Relaxed structures: Fm-3m NaCl(100) on P-3m1 Nd2O2Se(01-11)

4 cells of NaCl(100) on 2 of Nd2O2Se(01-11), with [011] along [2-1-10]; the film is strained by +1.7% and −0.3% in the plane and +0.0% along its normal. The learned potential PET-MAD placed the film on the substrate, for up to three pairs of terminations. DFT then relaxed up to 6 Å on each side of the interface, with the rest of the substrate held and the rest of the film rigid, and the same atoms of each slab alone.

The interface (28 Cl, 28 Na, 24 Nd, 24 O and 12 Se atoms), relaxed in r2SCAN+rVV10:
116
Lattice="3.9906 0 0 0 15.6548 0 0 0 50.4" pbc="T T F"
O 3.988 3.271 7.071
O 1.993 11.098 7.071
Nd 1.99 2.199 7.644
Se 1.993 7.625 7.587
Nd 3.985 10.026 7.644
Se 3.988 15.452 7.587
Nd 3.988 5.339 8.038
Nd 1.992 13.166 8.038
O 1.995 4.311 8.836
O 3.99 12.139 8.836
O 1.994 1.683 10.017
O 3.989 9.511 10.017
Nd 3.986 0.613 10.799
Nd 1.991 8.44 10.799
Se 3.989 6.133 10.97
Se 1.993 13.96 10.97
Nd 1.994 3.806 11.154
Nd 3.989 11.633 11.154
O 0 2.727 11.939
O 1.995 10.554 11.939
O 0 0.127 13.227
O 1.995 7.954 13.227
Nd 0 6.903 13.994
Nd 1.995 14.73 13.994
Se 1.995 4.578 14.134
Se 0 12.405 14.134
Nd 0 2.252 14.273
Nd 1.995 10.079 14.273
O 1.995 1.201 15.04
O 0 9.028 15.04
O 0 6.428 16.328
O 1.995 14.256 16.328
Nd 1.995 5.377 17.095
Nd 0 13.204 17.095
Se 0 3.052 17.234
Se 1.995 10.879 17.234
Nd 1.995 0.726 17.374
Nd 0 8.554 17.374
O 1.995 7.502 18.141
O 0 15.33 18.141
O 1.968 4.911 19.43
O 0.029 12.738 19.43
Nd 3.965 3.855 20.175
Nd 2.023 11.682 20.175
Se 1.997 1.527 20.347
Se 0 9.355 20.347
Nd 1.96 7.029 20.503
Nd 0.037 14.857 20.502
O 3.945 5.974 21.252
O 2.042 13.801 21.252
O 3.926 3.338 22.47
O 2.063 11.165 22.47
Nd 1.975 2.34 23.261
Nd 0.023 10.167 23.261
Se 0.096 0.006 23.54
Se 1.902 7.833 23.54
Nd 3.858 5.456 23.559
Nd 2.131 13.284 23.559
O 1.843 4.425 24.207
O 0.156 12.253 24.206
Cl 2.872 2.105 26.34
Cl 3.122 9.931 26.34
Na 0.708 0.164 26.42
Na 1.295 7.991 26.42
Na 1.375 4.231 26.492
Na 0.626 12.059 26.492
Cl 3.417 6.071 26.569
Cl 2.575 13.898 26.569
Na 2.982 2.158 29.218
Na 3.013 9.985 29.218
Cl 0.923 0.218 29.253
Cl 1.059 4.109 29.266
Na 3.083 6.085 29.294
Cl 1.081 8.045 29.253
Cl 0.945 11.936 29.265
Na 2.911 13.913 29.294
Na 1.002 0.209 32.039
Cl 2.997 2.166 32.039
Na 1.002 4.123 32.039
Cl 2.997 6.08 32.039
Na 1.002 8.037 32.039
Cl 2.997 9.994 32.039
Na 1.002 11.95 32.039
Cl 2.997 13.907 32.039
Cl 1.002 0.209 34.813
Na 2.997 2.166 34.813
Cl 1.002 4.123 34.813
Na 2.997 6.08 34.813
Cl 1.002 8.037 34.813
Na 2.997 9.994 34.813
Cl 1.002 11.95 34.813
Na 2.997 13.907 34.813
Na 1.002 0.209 37.588
Cl 2.997 2.166 37.588
Na 1.002 4.123 37.588
Cl 2.997 6.08 37.588
Na 1.002 8.037 37.588
Cl 2.997 9.994 37.588
Na 1.002 11.95 37.588
Cl 2.997 13.907 37.588
Cl 1.004 0.209 40.35
Na 3.008 2.171 40.381
Cl 1.004 4.122 40.35
Na 3.008 6.085 40.381
Cl 1.004 8.036 40.35
Na 3.008 9.999 40.381
Cl 1.004 11.95 40.35
Na 3.008 13.913 40.381
Na 1.005 0.209 43.084
Na 1.005 4.122 43.084
Na 1.005 8.036 43.084
Na 1.005 11.95 43.084
Cl 3 2.164 43.188
Cl 3 6.077 43.188
Cl 3 9.991 43.188
Cl 3 13.905 43.188

The strained slab of Fm-3m NaCl(100) alone (28 Cl and 28 Na atoms), relaxed in r2SCAN+rVV10:
56
Lattice="3.9906 0 0 0 15.6548 0 0 0 30.24" pbc="T T F"
Cl 2.997 2.184 6.748
Cl 3.008 10.011 6.748
Cl 3.001 13.923 6.747
Cl 2.987 6.098 6.752
Na 1.009 11.967 6.85
Na 1.005 0.223 6.853
Na 0.999 4.141 6.852
Na 1.015 8.055 6.854
Na 3.003 2.182 9.544
Na 2.999 6.097 9.547
Na 3.002 10.009 9.545
Na 2.997 13.923 9.545
Cl 1 0.226 9.581
Cl 1.003 4.139 9.583
Cl 1.005 8.054 9.582
Cl 1.006 11.966 9.581
Na 1.003 0.229 12.344
Cl 2.998 2.186 12.344
Na 1.003 4.143 12.344
Cl 2.998 6.1 12.344
Na 1.003 8.057 12.344
Cl 2.998 10.013 12.344
Na 1.003 11.97 12.344
Cl 2.998 13.927 12.344
Cl 1.003 0.229 15.119
Na 2.998 2.186 15.119
Cl 1.003 4.143 15.119
Na 2.998 6.1 15.119
Cl 1.003 8.057 15.119
Na 2.998 10.013 15.119
Cl 1.003 11.97 15.119
Na 2.998 13.927 15.119
Na 1.003 0.229 17.893
Cl 2.998 2.186 17.893
Na 1.003 4.143 17.893
Cl 2.998 6.1 17.893
Na 1.003 8.057 17.893
Cl 2.998 10.013 17.893
Na 1.003 11.97 17.893
Cl 2.998 13.927 17.893
Cl 1.005 0.229 20.655
Na 3.009 2.191 20.686
Cl 1.005 4.142 20.655
Na 3.009 6.105 20.686
Cl 1.005 8.056 20.655
Na 3.009 10.019 20.686
Cl 1.005 11.97 20.655
Na 3.009 13.932 20.686
Na 1.006 0.229 23.389
Na 1.006 4.142 23.389
Na 1.006 8.056 23.389
Na 1.006 11.97 23.389
Cl 3.001 2.184 23.493
Cl 3.001 6.097 23.493
Cl 3.001 10.011 23.493
Cl 3.001 13.925 23.493
